Relaxed structures from a DFT study of the gas-phase oxidative addition Mo(CH2CHCH2)Cp(CO) + CH3OH → MoH(CH2CHCH2)(CH3O)Cp(CO)

They can include metastable forms and fragments. Learned potentials proposed many of the starting structures.

A free molecule (10 C, 14 H, 1 Mo and 2 O atoms, singlet), relaxed in ωB97X-D3(BJ):
27
pbc="F F F"
Mo -0.278 0.016 -0.146
C -0.528 -0.605 2.116
H 0.435 -0.206 2.439
H -0.774 -1.636 2.387
C -1.577 0.242 1.768
H -2.587 -0.18 1.719
C -1.345 1.524 1.174
H -2.219 2.099 0.859
H -0.49 2.112 1.509
C 2.061 1.875 0.297
H 1.487 2.81 0.127
H 2.489 1.586 -0.687
H 2.91 2.121 0.966
O 1.286 0.87 0.87
C 1.581 -1.278 -0.843
H 2.568 -1.052 -0.443
C 0.99 -0.658 -1.966
H 1.471 0.045 -2.642
C -0.35 -1.151 -2.07
H -1.04 -0.925 -2.881
C -0.583 -2.065 -0.985
H -1.475 -2.666 -0.825
C 0.628 -2.123 -0.224
H 0.801 -2.722 0.667
C -2.152 0.199 -0.849
O -3.203 0.347 -1.281
H -0.108 1.421 -1.056

The reactants' complex (10 C, 14 H, 1 Mo and 2 O atoms, singlet), relaxed in ωB97X-D3(BJ):
27
pbc="F F F"
Mo -0.042 0.016 -0.251
C -1.184 1.354 1.142
H -1.079 1.303 2.237
H -2.228 1.353 0.806
C -0.237 2.111 0.399
H 0.616 2.619 0.861
C -0.454 2.056 -1.022
H 0.265 2.564 -1.674
H -1.493 2.153 -1.362
C -1.634 -0.639 -1.775
H -2.275 0.075 -2.29
C -0.331 -1.054 -2.2
H 0.173 -0.74 -3.112
C 0.146 -2.027 -1.256
H 1.079 -2.586 -1.317
C -0.867 -2.185 -0.267
H -0.794 -2.819 0.617
C -1.966 -1.352 -0.591
H -2.888 -1.255 -0.019
C 1.763 0.54 -0.761
O 2.81 0.85 -1.148
C 2.146 -0.411 2.14
H 2.41 0.657 2.093
H 2.328 -0.808 3.152
H 2.757 -0.962 1.414
O 0.779 -0.616 1.768
H 0.2 -0.196 2.415
